Relaxed structures from a DFT study of interstitial F at the (112)[1-10] symmetric tilt grain boundary in C11b WSi2

They can include metastable forms and reference structures, such as a clean host or a free molecule. Learned potentials proposed many of the starting structures, and made any amorphous part.

A periodic cell (FSi112W56), relaxed in r2SCAN with the first 20 atoms held:
169
Lattice="9.0838 0 0 4.5419 9.0292 0 0 0 28.2656" pbc="T T T"
W 1.135 0.499 0
W 5.677 0.499 0
W 5.677 5.014 0
W 10.219 5.014 0
Si 3.406 3.992 1.119
Si 7.948 3.992 1.119
Si 7.948 8.506 1.119
Si 12.49 8.506 1.119
Si 5.677 2.716 1.341
Si 10.219 2.716 1.341
Si 5.677 7.231 1.341
Si 10.219 7.231 1.341
Si 5.677 2.716 26.925
Si 10.219 2.716 26.925
Si 5.677 7.231 26.925
Si 10.219 7.231 26.925
Si 3.406 3.992 27.147
Si 7.948 3.992 27.147
Si 7.948 8.506 27.147
Si 12.49 8.506 27.147
W 3.405 1.677 2.209
W 7.946 1.677 2.208
W 3.404 6.192 2.209
W 7.947 6.192 2.209
Si 1.134 0.539 2.755
Si 5.675 0.538 2.755
Si 5.675 5.053 2.752
Si 10.217 5.053 2.755
Si 7.946 3.942 3.549
Si 12.487 8.457 3.55
Si 3.403 3.942 3.551
Si 7.945 8.457 3.551
W 5.674 2.805 4.091
W 10.216 2.806 4.092
W 5.674 7.321 4.091
W 10.216 7.321 4.093
Si 7.945 1.685 4.749
Si 3.402 6.2 4.75
Si 3.403 1.685 4.75
Si 7.945 6.2 4.751
Si 1.132 0.545 5.412
Si 5.673 0.544 5.412
Si 5.673 5.057 5.398
Si 10.215 5.058 5.411
W 3.402 3.946 6.098
W 7.943 3.946 6.093
W 7.943 8.46 6.099
W 12.486 8.46 6.097
Si 5.671 2.821 6.699
Si 10.215 2.825 6.704
Si 5.672 7.34 6.7
Si 10.214 7.338 6.704
Si 3.401 1.685 7.401
Si 7.944 1.683 7.397
Si 3.396 6.202 7.396
Si 7.943 6.205 7.407
W 1.131 0.567 8.018
W 5.671 0.564 8.017
W 5.672 5.079 7.999
W 10.212 5.08 8.017
Si 3.389 3.966 8.697
Si 7.94 3.965 8.674
Si 7.944 8.485 8.699
Si 12.48 8.477 8.692
Si 5.671 2.808 9.338
Si 10.22 2.823 9.352
Si 10.198 7.347 9.358
Si 5.677 7.353 9.354
W 3.405 1.71 10.028
W 7.936 1.704 10.013
W 3.392 6.229 10.012
W 7.942 6.213 10.023
Si 5.558 5.07 10.461
Si 1.133 0.578 10.57
Si 5.678 0.584 10.581
Si 10.232 5.091 10.559
Si 8.012 3.909 11.257
Si 7.95 8.49 11.348
Si 3.399 3.978 11.403
Si 12.503 8.481 11.368
W 5.668 2.83 11.917
W 10.203 2.826 11.907
W 5.684 7.368 11.892
W 10.242 7.364 11.904
Si 6.339 5.107 12.608
Si 3.385 1.779 12.784
Si 7.973 1.775 12.8
Si 3.468 6.273 12.825
Si 8.146 6.436 12.921
Si 1.131 0.513 13.025
Si 5.688 0.527 13.033
Si 10.228 5.042 12.987
W 3.131 3.946 14.139
W 8.072 3.993 14.145
W 12.48 8.524 14.147
W 7.961 8.554 14.169
Si 5.53 4.164 14.53
F 5.59 5.856 14.956
Si 1.135 0.532 15.263
Si 5.677 0.534 15.282
Si 10.179 5.032 15.285
Si 3.368 1.782 15.536
Si 7.975 1.773 15.525
Si 3.238 6.3 15.481
Si 8.046 6.326 15.554
W 5.7 2.764 16.435
W 10.211 2.832 16.37
W 5.697 7.419 16.371
W 10.208 7.364 16.384
Si 3.433 3.99 16.876
Si 7.921 3.991 16.896
Si 7.923 8.511 16.938
Si 12.512 8.496 16.911
Si 1.136 0.576 17.713
Si 5.683 0.56 17.718
Si 5.681 5.052 17.689
Si 10.222 5.076 17.713
W 3.417 6.226 18.212
W 7.946 6.222 18.242
W 3.412 1.723 18.256
W 7.952 1.713 18.26
Si 10.22 2.828 18.919
Si 10.223 7.344 18.916
Si 5.682 7.35 18.891
Si 5.682 2.825 18.963
Si 3.41 3.975 19.562
Si 7.954 3.972 19.566
Si 7.951 8.488 19.576
Si 12.495 8.485 19.569
W 5.679 5.087 20.246
W 10.226 5.089 20.248
W 1.14 0.575 20.262
W 5.68 0.564 20.264
Si 3.408 1.693 20.873
Si 7.953 1.692 20.872
Si 3.415 6.206 20.859
Si 7.948 6.206 20.865
Si 5.68 2.832 21.568
Si 10.223 2.83 21.561
Si 5.681 7.344 21.559
Si 10.222 7.341 21.567
W 3.41 3.952 22.172
W 7.951 3.953 22.171
W 7.95 8.462 22.174
W 12.494 8.462 22.171
Si 1.138 0.549 22.855
Si 5.68 0.548 22.858
Si 5.68 5.063 22.855
Si 10.222 5.063 22.854
Si 3.409 1.689 23.517
Si 7.951 1.688 23.517
Si 3.409 6.204 23.514
Si 7.951 6.204 23.516
W 5.68 2.808 24.178
W 10.221 2.808 24.177
W 5.679 7.323 24.176
W 10.222 7.323 24.177
Si 3.408 3.945 24.714
Si 7.95 3.945 24.715
Si 7.95 8.459 24.716
Si 12.493 8.458 24.715
Si 1.137 0.541 25.509
Si 5.679 0.541 25.51
Si 5.679 5.056 25.509
Si 10.221 5.056 25.509
W 3.408 1.678 26.06
W 7.95 1.678 26.06
W 3.408 6.192 26.059
W 7.95 6.192 26.059

A periodic cell (FSi112W56), relaxed in r2SCAN with the first 20 atoms held:
169
Lattice="9.0838 0 0 4.5419 9.0292 0 0 0 28.2656" pbc="T T T"
W 1.135 0.499 0
W 5.677 0.499 0
W 5.677 5.014 0
W 10.219 5.014 0
Si 3.406 3.992 1.119
Si 7.948 3.992 1.119
Si 7.948 8.506 1.119
Si 12.49 8.506 1.119
Si 5.677 2.716 1.341
Si 10.219 2.716 1.341
Si 5.677 7.231 1.341
Si 10.219 7.231 1.341
Si 5.677 2.716 26.925
Si 10.219 2.716 26.925
Si 5.677 7.231 26.925
Si 10.219 7.231 26.925
Si 3.406 3.992 27.147
Si 7.948 3.992 27.147
Si 7.948 8.506 27.147
Si 12.49 8.506 27.147
W 3.406 1.68 2.203
W 7.947 1.68 2.203
W 3.406 6.195 2.204
W 7.947 6.196 2.202
Si 1.135 0.543 2.749
Si 5.676 0.543 2.749
Si 5.676 5.058 2.749
Si 10.219 5.058 2.749
Si 3.405 3.949 3.545
Si 7.947 3.948 3.539
Si 7.947 8.464 3.543
Si 12.489 8.463 3.544
W 5.676 2.813 4.084
W 10.218 2.813 4.084
W 5.676 7.328 4.085
W 10.218 7.328 4.085
Si 3.405 1.696 4.74
Si 7.947 1.692 4.738
Si 3.405 6.208 4.742
Si 7.947 6.208 4.735
Si 1.134 0.555 5.401
Si 5.675 0.555 5.402
Si 5.675 5.071 5.402
Si 10.218 5.071 5.402
W 3.405 3.959 6.087
W 7.946 3.956 6.074
W 7.947 8.473 6.08
W 12.488 8.472 6.085
Si 5.674 2.838 6.691
Si 10.219 2.838 6.691
Si 5.675 7.354 6.694
Si 10.218 7.354 6.694
Si 3.404 1.706 7.387
Si 7.946 1.693 7.378
Si 3.404 6.213 7.39
Si 7.946 6.221 7.37
W 1.136 0.585 8.003
W 5.673 0.585 8.004
W 5.676 5.096 8.006
W 10.216 5.096 8.006
Si 7.946 3.978 8.618
Si 3.404 3.999 8.68
Si 7.946 8.506 8.656
Si 12.488 8.485 8.67
Si 5.67 2.847 9.343
Si 10.222 2.846 9.343
Si 5.662 7.363 9.338
Si 10.229 7.363 9.339
W 3.404 1.747 10.011
W 7.946 1.695 9.976
W 3.404 6.24 10.014
W 7.946 6.255 9.957
Si 1.117 0.599 10.562
Si 5.691 0.599 10.563
Si 5.711 5.109 10.575
Si 10.181 5.109 10.575
Si 7.946 3.886 11.102
Si 7.945 8.611 11.232
Si 3.404 3.984 11.332
Si 12.488 8.523 11.349
W 5.678 2.848 11.905
W 10.213 2.847 11.906
W 5.656 7.387 11.89
W 10.235 7.385 11.892
Si 7.946 6.706 12.565
Si 3.405 1.799 12.826
Si 7.947 1.863 12.824
Si 3.402 6.361 12.793
F 7.937 5.084 12.89
Si 1.11 0.543 13.029
Si 5.7 0.543 13.028
Si 10.457 5.047 13.009
Si 5.424 5.054 13.007
W 3.403 4.011 14.135
W 12.491 8.533 14.128
W 7.951 8.533 14.187
W 7.966 3.84 14.508
Si 5.765 5.017 15.228
Si 10.153 5.021 15.236
Si 1.156 0.506 15.282
Si 5.665 0.508 15.281
Si 3.411 1.802 15.527
Si 3.413 6.293 15.513
Si 7.953 1.686 15.618
Si 7.956 6.287 15.597
W 5.685 2.811 16.406
W 10.223 2.811 16.406
W 5.678 7.339 16.39
W 10.23 7.34 16.391
Si 3.413 3.962 16.913
Si 7.953 8.474 16.945
Si 7.954 3.943 17.02
Si 12.496 8.452 16.954
Si 1.141 0.548 17.726
Si 5.681 0.548 17.726
Si 5.674 5.067 17.706
Si 10.234 5.067 17.71
W 3.411 1.69 18.274
W 7.953 1.679 18.287
W 3.412 6.2 18.264
W 7.953 6.211 18.295
Si 5.679 2.811 18.937
Si 10.228 2.811 18.937
Si 5.682 7.324 18.929
Si 10.224 7.325 18.93
Si 3.411 3.952 19.581
Si 7.953 3.952 19.607
Si 7.953 8.467 19.593
Si 12.495 8.459 19.595
W 1.138 0.553 20.274
W 5.683 0.553 20.274
W 5.682 5.068 20.271
W 10.223 5.068 20.271
Si 3.41 1.676 20.883
Si 7.952 1.673 20.894
Si 3.41 6.187 20.881
Si 7.952 6.194 20.889
Si 5.68 2.815 21.575
Si 10.223 2.815 21.575
Si 5.68 7.328 21.575
Si 10.223 7.328 21.575
W 3.41 3.937 22.186
W 7.952 3.937 22.192
W 12.493 8.45 22.187
W 7.952 8.452 22.189
Si 1.139 0.537 22.867
Si 5.68 0.537 22.867
Si 5.68 5.052 22.866
Si 10.223 5.052 22.866
Si 3.409 1.679 23.526
Si 7.951 1.679 23.528
Si 3.409 6.193 23.526
Si 7.951 6.194 23.529
W 5.68 2.8 24.188
W 10.222 2.8 24.188
W 5.679 7.314 24.188
W 10.222 7.314 24.188
Si 3.408 3.938 24.722
Si 7.95 3.938 24.724
Si 7.95 8.453 24.723
Si 12.492 8.452 24.723
Si 1.137 0.535 25.517
Si 5.679 0.535 25.517
Si 5.679 5.051 25.516
Si 10.221 5.051 25.516
W 3.408 1.675 26.066
W 7.95 1.675 26.067
W 3.408 6.189 26.066
W 7.95 6.19 26.067

A periodic cell (FSi112W56), relaxed in r2SCAN with the first 20 atoms held:
169
Lattice="9.0838 0 0 4.5419 9.0292 0 0 0 28.2656" pbc="T T T"
W 1.135 0.499 0
W 5.677 0.499 0
W 5.677 5.014 0
W 10.219 5.014 0
Si 3.406 3.992 1.119
Si 7.948 3.992 1.119
Si 7.948 8.506 1.119
Si 12.49 8.506 1.119
Si 5.677 2.716 1.341
Si 10.219 2.716 1.341
Si 5.677 7.231 1.341
Si 10.219 7.231 1.341
Si 5.677 2.716 26.925
Si 10.219 2.716 26.925
Si 5.677 7.231 26.925
Si 10.219 7.231 26.925
Si 3.406 3.992 27.147
Si 7.948 3.992 27.147
Si 7.948 8.506 27.147
Si 12.49 8.506 27.147
W 3.406 1.677 2.208
W 7.948 1.677 2.208
W 3.406 6.192 2.208
W 7.949 6.192 2.208
Si 1.135 0.54 2.758
Si 5.677 0.54 2.758
Si 5.677 5.055 2.758
Si 10.219 5.054 2.758
Si 3.406 3.943 3.552
Si 7.948 3.943 3.552
Si 7.948 8.458 3.553
Si 12.49 8.458 3.553
W 5.677 2.807 4.09
W 10.219 2.807 4.091
W 5.677 7.322 4.092
W 10.219 7.321 4.093
Si 3.406 1.686 4.752
Si 7.948 1.686 4.752
Si 3.406 6.2 4.752
Si 7.948 6.2 4.752
Si 1.135 0.546 5.415
Si 5.677 0.546 5.414
Si 5.677 5.062 5.413
Si 10.219 5.06 5.415
W 3.406 3.947 6.096
W 7.948 3.947 6.096
W 7.949 8.462 6.098
W 12.489 8.462 6.098
Si 5.677 2.826 6.705
Si 10.219 2.825 6.709
Si 5.677 7.341 6.71
Si 10.219 7.337 6.707
Si 3.406 1.687 7.4
Si 7.949 1.687 7.4
Si 3.407 6.203 7.406
Si 7.947 6.203 7.406
W 1.135 0.568 8.019
W 5.677 0.567 8.014
W 5.677 5.084 8.01
W 10.219 5.08 8.017
Si 3.404 3.968 8.7
Si 7.95 3.968 8.7
Si 7.948 8.48 8.702
Si 12.489 8.481 8.702
Si 5.677 2.83 9.331
Si 10.219 2.825 9.354
Si 5.677 7.338 9.365
Si 10.219 7.337 9.357
W 3.41 1.709 10.015
W 7.944 1.709 10.015
W 3.409 6.219 10.022
W 7.945 6.219 10.022
Si 1.135 0.573 10.567
Si 5.677 0.568 10.556
Si 5.677 5.068 10.558
Si 10.219 5.08 10.566
Si 3.406 3.976 11.384
Si 7.948 3.976 11.384
Si 7.948 8.483 11.355
Si 12.49 8.483 11.355
W 5.677 2.82 11.887
W 10.219 2.827 11.898
W 10.219 7.335 11.898
W 5.677 7.354 11.915
Si 3.371 1.801 12.753
Si 7.983 1.802 12.754
Si 3.394 6.314 12.795
Si 7.961 6.314 12.795
Si 1.135 0.522 13.012
Si 5.677 0.468 12.991
Si 10.219 5.027 13.002
Si 5.678 5.076 12.997
F 5.675 2.685 14.133
W 3.27 4.053 14.132
W 8.083 4.054 14.133
W 7.981 8.548 14.133
W 12.455 8.548 14.133
Si 1.135 0.522 15.253
Si 5.677 0.468 15.275
Si 10.219 5.027 15.263
Si 5.678 5.077 15.269
Si 3.371 1.802 15.512
Si 7.983 1.802 15.511
Si 3.394 6.314 15.47
Si 7.961 6.314 15.47
W 5.677 2.82 16.379
W 10.219 2.827 16.367
W 10.219 7.335 16.367
W 5.677 7.354 16.35
Si 3.406 3.976 16.882
Si 7.948 3.976 16.882
Si 7.948 8.483 16.911
Si 12.49 8.483 16.911
Si 1.135 0.573 17.699
Si 5.677 0.568 17.709
Si 5.677 5.068 17.707
Si 10.219 5.08 17.7
W 3.409 6.219 18.244
W 7.945 6.219 18.244
W 3.41 1.709 18.25
W 7.944 1.709 18.25
Si 5.677 2.83 18.935
Si 10.219 2.825 18.911
Si 5.677 7.338 18.901
Si 10.219 7.337 18.909
Si 3.404 3.968 19.566
Si 7.95 3.968 19.566
Si 7.948 8.48 19.564
Si 12.489 8.481 19.564
W 1.135 0.568 20.247
W 10.219 5.08 20.249
W 5.677 0.567 20.251
W 5.677 5.084 20.256
Si 3.405 1.687 20.866
Si 7.948 1.687 20.866
Si 3.407 6.203 20.86
Si 7.947 6.203 20.86
Si 5.677 2.826 21.56
Si 10.219 2.825 21.557
Si 5.677 7.341 21.556
Si 10.219 7.337 21.558
W 3.405 3.947 22.169
W 7.948 3.947 22.169
W 7.949 8.462 22.168
W 12.489 8.462 22.168
Si 1.135 0.546 22.851
Si 5.677 0.546 22.852
Si 5.677 5.062 22.853
Si 10.219 5.06 22.851
Si 3.406 1.686 23.513
Si 7.948 1.686 23.513
Si 3.406 6.201 23.513
Si 7.948 6.2 23.513
W 5.677 2.807 24.175
W 10.219 2.807 24.174
W 5.677 7.322 24.173
W 10.219 7.321 24.172
Si 3.406 3.943 24.714
Si 7.948 3.943 24.714
Si 7.948 8.458 24.713
Si 12.49 8.458 24.713
Si 1.135 0.54 25.507
Si 5.677 0.54 25.507
Si 5.677 5.055 25.508
Si 10.219 5.054 25.507
W 3.406 1.677 26.058
W 7.948 1.677 26.058
W 3.406 6.192 26.058
W 7.949 6.192 26.058

A periodic cell (FSi112W56), relaxed in r2SCAN with the first 20 atoms held:
169
Lattice="9.0838 0 0 4.5419 9.0292 0 0 0 28.2656" pbc="T T T"
W 1.135 0.499 0
W 5.677 0.499 0
W 5.677 5.014 0
W 10.219 5.014 0
Si 3.406 3.992 1.119
Si 7.948 3.992 1.119
Si 7.948 8.506 1.119
Si 12.49 8.506 1.119
Si 5.677 2.716 1.341
Si 10.219 2.716 1.341
Si 5.677 7.231 1.341
Si 10.219 7.231 1.341
Si 5.677 2.716 26.925
Si 10.219 2.716 26.925
Si 5.677 7.231 26.925
Si 10.219 7.231 26.925
Si 3.406 3.992 27.147
Si 7.948 3.992 27.147
Si 7.948 8.506 27.147
Si 12.49 8.506 27.147
W 3.406 1.677 2.205
W 7.948 1.677 2.205
W 3.406 6.192 2.205
W 7.948 6.193 2.205
Si 1.135 0.539 2.754
Si 5.677 0.539 2.753
Si 5.677 5.054 2.752
Si 10.219 5.054 2.753
Si 3.406 3.943 3.549
Si 7.948 3.943 3.547
Si 7.948 8.458 3.548
Si 12.49 8.458 3.548
W 5.677 2.806 4.084
W 10.219 2.806 4.086
W 5.677 7.321 4.087
W 10.219 7.321 4.088
Si 3.405 1.686 4.746
Si 7.948 1.686 4.745
Si 3.406 6.2 4.746
Si 7.948 6.201 4.746
Si 1.136 0.546 5.409
Si 5.676 0.546 5.405
Si 5.676 5.06 5.401
Si 10.218 5.059 5.406
W 3.405 3.947 6.09
W 7.948 3.947 6.086
W 7.948 8.462 6.09
W 12.489 8.461 6.091
Si 5.676 2.825 6.694
Si 10.219 2.825 6.699
Si 5.676 7.341 6.7
Si 10.218 7.338 6.698
Si 3.405 1.688 7.394
Si 7.948 1.685 7.39
Si 3.403 6.203 7.394
Si 7.947 6.205 7.396
W 1.139 0.565 8.011
W 5.674 0.565 8.004
W 5.677 5.083 7.995
W 10.217 5.08 8.008
Si 3.4 3.969 8.696
Si 7.947 3.969 8.673
Si 7.947 8.485 8.691
Si 12.488 8.478 8.69
Si 5.675 2.816 9.318
Si 10.22 2.824 9.337
Si 10.206 7.343 9.344
Si 5.679 7.344 9.359
W 3.398 1.713 10.015
W 7.957 1.701 9.993
W 3.399 6.224 10.006
W 7.948 6.225 10.011
Si 5.619 5.072 10.508
Si 10.231 5.082 10.549
Si 1.128 0.578 10.567
Si 5.681 0.566 10.551
Si 7.976 3.944 11.276
Si 7.922 8.505 11.336
Si 3.43 3.98 11.412
Si 12.495 8.486 11.358
W 5.725 2.798 11.825
W 10.205 2.831 11.901
W 5.672 7.324 11.911
W 10.208 7.375 11.887
Si 3.4 1.825 12.78
Si 7.953 1.784 12.777
Si 6.1 5.019 12.834
Si 3.305 6.312 12.758
Si 8.028 6.405 12.793
Si 1.132 0.511 13.008
Si 5.67 0.55 13.007
Si 10.108 5.062 12.976
W 2.91 3.976 14.133
W 7.996 4.034 14.133
F 4.872 4.66 14.133
W 12.472 8.532 14.132
W 7.927 8.553 14.132
Si 1.133 0.511 15.258
Si 5.671 0.551 15.259
Si 10.108 5.062 15.289
Si 6.101 5.019 15.432
Si 3.401 1.826 15.485
Si 7.954 1.784 15.488
Si 3.305 6.312 15.507
Si 8.028 6.405 15.472
W 5.725 2.798 16.441
W 10.205 2.831 16.364
W 5.672 7.324 16.354
W 10.208 7.375 16.379
Si 3.43 3.98 16.854
Si 7.922 8.505 16.93
Si 12.495 8.486 16.908
Si 7.977 3.943 16.99
Si 1.128 0.578 17.699
Si 5.681 0.566 17.714
Si 10.231 5.082 17.716
Si 5.619 5.072 17.757
W 3.398 1.712 18.25
W 7.957 1.7 18.272
W 3.399 6.224 18.259
W 7.948 6.225 18.255
Si 5.675 2.816 18.948
Si 10.22 2.824 18.928
Si 5.679 7.344 18.907
Si 10.206 7.343 18.921
Si 3.4 3.969 19.569
Si 7.947 3.969 19.592
Si 7.947 8.485 19.574
Si 12.488 8.478 19.576
W 1.138 0.565 20.254
W 5.674 0.565 20.262
W 5.677 5.083 20.27
W 10.216 5.08 20.258
Si 3.405 1.688 20.872
Si 7.948 1.685 20.876
Si 3.403 6.203 20.872
Si 7.947 6.205 20.87
Si 5.676 2.825 21.572
Si 10.219 2.825 21.566
Si 5.676 7.341 21.565
Si 10.218 7.338 21.568
W 3.405 3.947 22.175
W 7.948 3.947 22.18
W 7.948 8.461 22.175
W 12.489 8.461 22.175
Si 1.136 0.546 22.856
Si 5.676 0.545 22.861
Si 5.676 5.06 22.865
Si 10.218 5.059 22.86
Si 3.405 1.686 23.519
Si 7.948 1.686 23.521
Si 3.406 6.2 23.519
Si 7.948 6.201 23.519
W 5.677 2.806 24.181
W 10.219 2.806 24.18
W 5.677 7.321 24.178
W 10.219 7.321 24.178
Si 3.406 3.943 24.717
Si 7.948 3.943 24.719
Si 7.948 8.458 24.718
Si 12.49 8.458 24.718
Si 1.135 0.54 25.512
Si 5.677 0.539 25.513
Si 5.677 5.054 25.513
Si 10.219 5.054 25.512
W 3.406 1.677 26.061
W 7.948 1.677 26.061
W 3.406 6.192 26.061
W 7.948 6.193 26.061

A periodic cell (FSi112W56), relaxed in r2SCAN with the first 20 atoms held:
169
Lattice="9.0838 0 0 4.5419 9.0292 0 0 0 28.2656" pbc="T T T"
W 1.135 0.499 0
W 5.677 0.499 0
W 5.677 5.014 0
W 10.219 5.014 0
Si 3.406 3.992 1.119
Si 7.948 3.992 1.119
Si 7.948 8.506 1.119
Si 12.49 8.506 1.119
Si 5.677 2.716 1.341
Si 10.219 2.716 1.341
Si 5.677 7.231 1.341
Si 10.219 7.231 1.341
Si 5.677 2.716 26.925
Si 10.219 2.716 26.925
Si 5.677 7.231 26.925
Si 10.219 7.231 26.925
Si 3.406 3.992 27.147
Si 7.948 3.992 27.147
Si 7.948 8.506 27.147
Si 12.49 8.506 27.147
W 3.406 1.677 2.208
W 7.948 1.677 2.208
W 3.406 6.192 2.208
W 7.947 6.192 2.208
Si 1.135 0.54 2.758
Si 5.677 0.54 2.758
Si 5.677 5.054 2.758
Si 10.219 5.055 2.758
Si 3.406 3.943 3.552
Si 7.947 3.943 3.552
Si 7.948 8.458 3.553
Si 12.489 8.458 3.553
W 5.676 2.806 4.091
W 10.218 2.807 4.09
W 5.676 7.321 4.093
W 10.218 7.322 4.092
Si 3.405 1.686 4.752
Si 7.947 1.686 4.752
Si 3.405 6.2 4.752
Si 7.947 6.2 4.752
Si 1.134 0.546 5.414
Si 5.676 0.546 5.415
Si 5.676 5.06 5.415
Si 10.218 5.062 5.413
W 3.405 3.947 6.096
W 7.946 3.947 6.096
W 7.946 8.461 6.098
W 12.489 8.462 6.098
Si 5.676 2.825 6.709
Si 10.218 2.826 6.705
Si 5.676 7.337 6.707
Si 10.218 7.34 6.71
Si 3.405 1.686 7.4
Si 7.946 1.686 7.4
Si 3.404 6.203 7.406
Si 7.947 6.203 7.406
W 1.134 0.566 8.014
W 5.676 0.568 8.019
W 5.676 5.08 8.017
W 10.218 5.084 8.01
Si 3.407 3.968 8.7
Si 7.944 3.968 8.7
Si 7.946 8.48 8.702
Si 12.489 8.48 8.702
Si 10.218 2.83 9.33
Si 5.675 2.825 9.354
Si 5.675 7.336 9.357
Si 10.217 7.338 9.365
W 3.401 1.709 10.015
W 7.95 1.709 10.016
W 3.402 6.219 10.022
W 7.949 6.219 10.022
Si 1.134 0.568 10.556
Si 5.675 0.573 10.567
Si 5.675 5.079 10.566
Si 10.217 5.067 10.559
Si 3.404 3.975 11.384
Si 7.946 3.976 11.383
Si 7.946 8.482 11.355
Si 12.488 8.482 11.355
W 5.676 2.827 11.898
W 10.216 2.82 11.887
W 5.675 7.335 11.898
W 10.217 7.353 11.915
Si 3.44 1.802 12.754
Si 7.912 1.801 12.754
Si 3.417 6.313 12.795
Si 7.934 6.314 12.795
Si 1.133 0.467 12.991
Si 5.675 0.522 13.013
Si 5.675 5.027 13.002
Si 10.216 5.076 12.997
F 10.22 2.686 14.134
W 3.541 4.053 14.133
W 7.811 4.053 14.132
W 7.911 8.548 14.133
W 12.521 8.547 14.133
Si 1.133 0.467 15.275
Si 5.675 0.522 15.253
Si 5.675 5.027 15.264
Si 10.217 5.076 15.269
Si 3.44 1.802 15.512
Si 7.912 1.801 15.512
Si 3.417 6.313 15.47
Si 7.934 6.314 15.47
W 5.676 2.827 16.367
W 10.216 2.819 16.379
W 5.675 7.335 16.367
W 10.217 7.353 16.35
Si 3.404 3.975 16.882
Si 7.946 3.976 16.883
Si 7.946 8.482 16.911
Si 12.488 8.482 16.911
Si 1.134 0.568 17.709
Si 5.676 0.573 17.699
Si 5.675 5.079 17.7
Si 10.217 5.067 17.707
W 3.402 6.218 18.244
W 7.949 6.219 18.244
W 3.401 1.708 18.25
W 7.95 1.709 18.25
Si 5.675 2.825 18.912
Si 10.218 2.83 18.936
Si 5.675 7.336 18.909
Si 10.217 7.338 18.901
Si 3.407 3.968 19.566
Si 7.944 3.968 19.566
Si 7.946 8.48 19.564
Si 12.489 8.48 19.564
W 5.676 0.568 20.247
W 5.676 5.08 20.249
W 1.134 0.566 20.251
W 10.218 5.084 20.256
Si 3.405 1.686 20.866
Si 7.946 1.686 20.866
Si 3.404 6.203 20.859
Si 7.947 6.203 20.86
Si 5.676 2.825 21.557
Si 10.218 2.826 21.56
Si 5.676 7.337 21.558
Si 10.218 7.34 21.556
W 3.405 3.947 22.169
W 7.946 3.947 22.169
W 7.946 8.462 22.168
W 12.489 8.462 22.168
Si 1.134 0.546 22.852
Si 5.676 0.546 22.85
Si 5.676 5.06 22.851
Si 10.218 5.062 22.853
Si 3.405 1.686 23.513
Si 7.947 1.686 23.513
Si 3.405 6.2 23.513
Si 7.947 6.2 23.513
W 5.676 2.806 24.174
W 10.218 2.807 24.175
W 5.677 7.321 24.172
W 10.218 7.322 24.173
Si 3.406 3.943 24.714
Si 7.947 3.943 24.714
Si 7.948 8.458 24.713
Si 12.489 8.458 24.713
Si 1.135 0.54 25.507
Si 5.677 0.54 25.507
Si 5.677 5.054 25.507
Si 10.219 5.055 25.508
W 3.406 1.677 26.058
W 7.948 1.677 26.058
W 3.406 6.192 26.058
W 7.948 6.192 26.058
